Relaxed structures: P4/nmm BaHI(001) on P63/mmc WSe2(0001)

5 cells of BaHI(001) on 12 of WSe2(0001), with [110] along [11-20]; the film is strained by +2.9% and −1.0% in the plane and −0.7% along its normal. The learned potential PET-MAD placed the film on the substrate, for up to three pairs of terminations. DFT then relaxed up to 6 Å on each side of the interface, with the rest of the substrate held and the rest of the film rigid, and the same atoms of each slab alone.

The interface (30 Ba, 30 H, 30 I, 96 Se and 48 W atoms), relaxed in r2SCAN+rVV10:
234
Lattice="6.5986 0 0 -3.2993 17.1438 0 0 0 60.48" pbc="T T F"
Se 1.656 0.946 6.716
Se 4.955 0.946 6.716
Se 0.006 3.803 6.716
Se 3.306 3.803 6.716
Se 1.656 6.66 6.716
Se 4.955 6.66 6.716
Se 0.006 9.517 6.716
Se 3.306 9.517 6.716
Se -1.643 12.375 6.716
Se 1.656 12.375 6.716
Se 0.006 15.232 6.716
Se 3.306 15.232 6.716
W 0.004 1.898 8.38
W 3.303 1.898 8.38
W 1.653 4.755 8.38
W 4.953 4.755 8.38
W 0.004 7.613 8.38
W 3.303 7.613 8.38
W -1.646 10.47 8.38
W 1.653 10.47 8.38
W 0.004 13.327 8.38
W 3.303 13.327 8.38
W -1.646 16.185 8.38
W 1.653 16.185 8.38
Se 1.653 0.945 10.04
Se 4.953 0.945 10.04
Se 0.004 3.802 10.04
Se 3.303 3.802 10.04
Se 1.653 6.66 10.04
Se 4.953 6.66 10.04
Se 0.004 9.517 10.04
Se 3.303 9.517 10.04
Se -1.646 12.374 10.04
Se 1.654 12.374 10.04
Se 0.004 15.232 10.04
Se 3.303 15.232 10.04
Se 0 1.905 13.356
Se 3.299 1.905 13.356
Se 1.65 4.762 13.356
Se 4.949 4.762 13.356
Se 0 7.619 13.356
Se 3.299 7.619 13.356
Se -1.65 10.477 13.356
Se 1.65 10.477 13.356
Se 0 13.334 13.356
Se 3.299 13.334 13.356
Se -1.65 16.191 13.356
Se 1.65 16.191 13.356
W 1.65 0.952 15.023
W 4.949 0.952 15.023
W 0 3.81 15.023
W 3.299 3.81 15.023
W 1.65 6.667 15.023
W 4.949 6.667 15.023
W 0 9.524 15.023
W 3.299 9.524 15.023
W -1.65 12.382 15.023
W 1.65 12.382 15.023
W 0 15.239 15.023
W 3.299 15.239 15.023
Se 0 1.905 16.689
Se 3.299 1.905 16.689
Se 1.65 4.762 16.689
Se 4.949 4.762 16.689
Se 0 7.619 16.689
Se 3.299 7.619 16.689
Se -1.65 10.477 16.689
Se 1.65 10.477 16.689
Se 0 13.334 16.689
Se 3.299 13.334 16.689
Se -1.65 16.191 16.689
Se 1.65 16.191 16.689
Se 1.65 0.952 19.898
Se 4.949 0.952 19.898
Se 0 3.81 19.898
Se 3.299 3.81 19.898
Se 1.65 6.667 19.898
Se 4.949 6.667 19.898
Se 0 9.524 19.898
Se 3.299 9.524 19.898
Se -1.65 12.382 19.898
Se 1.65 12.382 19.898
Se 0 15.239 19.898
Se 3.299 15.239 19.898
W 0 1.905 21.564
W 3.299 1.905 21.564
W 1.65 4.762 21.564
W 4.949 4.762 21.564
W 0 7.619 21.564
W 3.299 7.619 21.564
W -1.65 10.477 21.564
W 1.65 10.477 21.564
W 0 13.334 21.564
W 3.299 13.334 21.564
W -1.65 16.191 21.564
W 1.65 16.191 21.564
Se 1.65 0.952 23.231
Se 4.949 0.952 23.231
Se 0 3.81 23.231
Se 3.299 3.81 23.231
Se 1.65 6.667 23.231
Se 4.949 6.667 23.231
Se 0 9.524 23.231
Se 3.299 9.524 23.231
Se -1.65 12.382 23.231
Se 1.65 12.382 23.231
Se 0 15.239 23.231
Se 3.299 15.239 23.231
Se 0.002 1.912 26.524
Se 3.301 1.912 26.527
Se 1.657 4.763 26.518
Se 4.949 4.759 26.511
Se 0.007 7.615 26.484
Se 3.296 7.622 26.494
Se -1.652 10.482 26.471
Se 1.66 10.488 26.479
Se 0.005 13.348 26.484
Se 3.296 13.354 26.49
Se -1.648 16.205 26.511
Se 1.656 16.209 26.513
W 0.006 9.535 28.132
W -1.651 12.388 28.138
W 1.65 0.957 28.19
W 4.951 0.96 28.19
W 0.004 3.821 28.182
W 3.304 3.817 28.192
W 1.651 6.675 28.171
W 4.949 6.679 28.154
W 3.302 9.532 28.152
W 1.652 12.387 28.153
W 0.006 15.243 28.165
W 3.302 15.245 28.175
Se 4.958 4.791 29.837
Se -0.008 7.647 29.806
Se 3.306 7.635 29.833
Se -1.634 10.485 29.794
Se 1.647 10.481 29.819
Se -0.008 13.325 29.806
Se 3.306 13.329 29.829
Se -1.638 16.181 29.838
Se 0.001 1.921 29.854
Se 3.299 1.907 29.859
Se 1.651 4.778 29.856
Se 1.65 16.19 29.85
I 0.761 0.209 33.318
I 4.063 3.617 33.321
I 0.788 7.034 33.348
I 0.789 13.935 33.346
I 4.045 10.485 33.351
Ba 4.068 0.202 34.634
Ba 0.77 3.625 34.637
Ba 4.07 7.051 34.648
Ba -2.528 13.92 34.647
Ba 0.765 10.486 34.651
H 2.417 1.911 35.916
H 5.716 1.914 35.916
H -0.882 5.335 35.919
H 2.424 5.333 35.923
H -0.88 8.767 35.92
H 2.415 8.767 35.926
H -0.88 12.203 35.919
H 2.415 12.204 35.925
H -0.882 15.634 35.917
H 2.423 15.637 35.921
Ba 0.768 0.203 37.213
Ba 4.068 3.623 37.214
Ba 0.77 7.05 37.213
Ba 4.066 10.485 37.214
Ba 0.77 13.92 37.213
I 4.068 0.199 38.491
I 0.769 3.627 38.491
I 4.068 7.056 38.491
I 0.769 10.485 38.491
I -2.531 13.913 38.491
I 0.768 0.197 40.926
I 4.067 3.626 40.926
I 0.768 7.055 40.926
I 4.067 10.483 40.926
I 0.768 13.912 40.926
Ba 4.067 0.197 42.211
Ba 0.767 3.626 42.211
Ba 4.067 7.055 42.211
Ba 0.767 10.483 42.211
Ba -2.532 13.912 42.211
H 2.419 1.913 43.532
H 5.714 1.914 43.528
H -0.88 5.342 43.532
H 2.414 5.343 43.528
H -0.885 8.772 43.528
H 2.419 8.771 43.532
H -0.88 12.199 43.532
H 2.414 12.2 43.528
H -0.885 15.629 43.528
H 2.419 15.628 43.532
Ba 0.768 0.199 44.85
Ba 4.067 3.628 44.85
Ba 0.768 7.057 44.85
Ba 4.067 10.486 44.85
Ba 0.768 13.914 44.85
I 4.068 0.199 46.136
I 0.769 3.627 46.136
I 4.068 7.056 46.136
I 0.769 10.485 46.136
I -2.531 13.913 46.136
I 0.768 0.197 48.571
I 4.067 3.626 48.571
I 0.768 7.055 48.571
I 4.067 10.483 48.571
I 0.768 13.912 48.571
Ba 4.063 0.199 49.828
Ba 0.764 3.627 49.828
Ba 4.063 7.056 49.828
Ba 0.764 10.485 49.828
Ba -2.536 13.914 49.828
H 2.413 1.91 51.135
H 5.715 1.915 51.133
H -0.886 5.339 51.135
H 2.416 5.344 51.133
H -0.883 8.773 51.133
H 2.413 8.768 51.135
H -0.886 12.197 51.135
H 2.416 12.201 51.133
H -0.883 15.63 51.133
H 2.413 15.625 51.135
Ba 0.769 0.2 52.416
Ba 4.069 3.629 52.416
Ba 0.769 7.058 52.416
Ba 4.069 10.487 52.416
Ba 0.769 13.915 52.416
I 4.071 0.198 53.814
I 0.771 3.627 53.814
I 4.071 7.056 53.814
I 0.771 10.485 53.814
I -2.528 13.913 53.814

The strained slab of P4/nmm BaHI(001) alone (30 Ba, 30 H and 30 I atoms), relaxed in r2SCAN+rVV10:
90
Lattice="6.5986 0 0 -3.2993 17.1438 0 0 0 33.6" pbc="T T F"
I 0.771 0.197 6.53
I 4.07 3.627 6.529
I 0.77 7.055 6.535
I 4.07 10.484 6.536
I 0.771 13.912 6.535
Ba 4.07 0.2 7.892
Ba 0.77 3.628 7.892
Ba 4.07 7.056 7.897
Ba 0.77 10.486 7.898
Ba -2.529 13.915 7.896
H 2.419 1.912 9.182
H 5.72 1.912 9.182
H -0.88 5.34 9.183
H 2.42 5.339 9.183
H -0.879 8.769 9.184
H 2.419 8.769 9.185
H -0.88 12.199 9.185
H 2.42 12.199 9.184
H -0.879 15.628 9.183
H 2.419 15.629 9.183
Ba 0.771 0.198 10.471
Ba 4.07 3.625 10.471
Ba 0.771 7.054 10.47
Ba 4.07 10.484 10.471
Ba 0.771 13.914 10.47
I 4.071 0.196 11.751
I 0.771 3.625 11.751
I 4.071 7.053 11.751
I 0.771 10.482 11.751
I -2.528 13.911 11.751
I 0.77 0.194 14.186
I 4.07 3.623 14.186
I 0.77 7.052 14.186
I 4.07 10.481 14.186
I 0.77 13.909 14.186
Ba 4.069 0.195 15.471
Ba 0.77 3.623 15.471
Ba 4.069 7.052 15.471
Ba 0.77 10.481 15.471
Ba -2.529 13.91 15.471
H 2.422 1.911 16.793
H 5.716 1.912 16.788
H -0.878 5.339 16.793
H 2.417 5.34 16.788
H -0.882 8.769 16.788
H 2.422 8.768 16.793
H -0.878 12.197 16.793
H 2.417 12.198 16.788
H -0.882 15.627 16.788
H 2.422 15.626 16.793
Ba 0.77 0.197 18.111
Ba 4.07 3.626 18.111
Ba 0.77 7.054 18.111
Ba 4.07 10.483 18.111
Ba 0.77 13.912 18.111
I 4.071 0.196 19.396
I 0.771 3.625 19.396
I 4.071 7.053 19.396
I 0.771 10.482 19.396
I -2.528 13.911 19.396
I 0.77 0.194 21.831
I 4.07 3.623 21.831
I 0.77 7.052 21.831
I 4.07 10.481 21.831
I 0.77 13.909 21.831
Ba 4.066 0.196 23.088
Ba 0.766 3.625 23.088
Ba 4.066 7.054 23.088
Ba 0.766 10.482 23.088
Ba -2.533 13.911 23.088
H 2.416 1.908 24.396
H 5.718 1.912 24.393
H -0.884 5.336 24.396
H 2.419 5.341 24.393
H -0.881 8.77 24.393
H 2.416 8.765 24.396
H -0.884 12.194 24.396
H 2.419 12.199 24.393
H -0.881 15.627 24.393
H 2.416 15.623 24.396
Ba 0.772 0.198 25.676
Ba 4.071 3.627 25.676
Ba 0.772 7.055 25.676
Ba 4.071 10.484 25.676
Ba 0.772 13.913 25.676
I 4.073 0.196 27.074
I 0.774 3.624 27.074
I 4.073 7.053 27.074
I 0.774 10.482 27.074
I -2.525 13.911 27.074
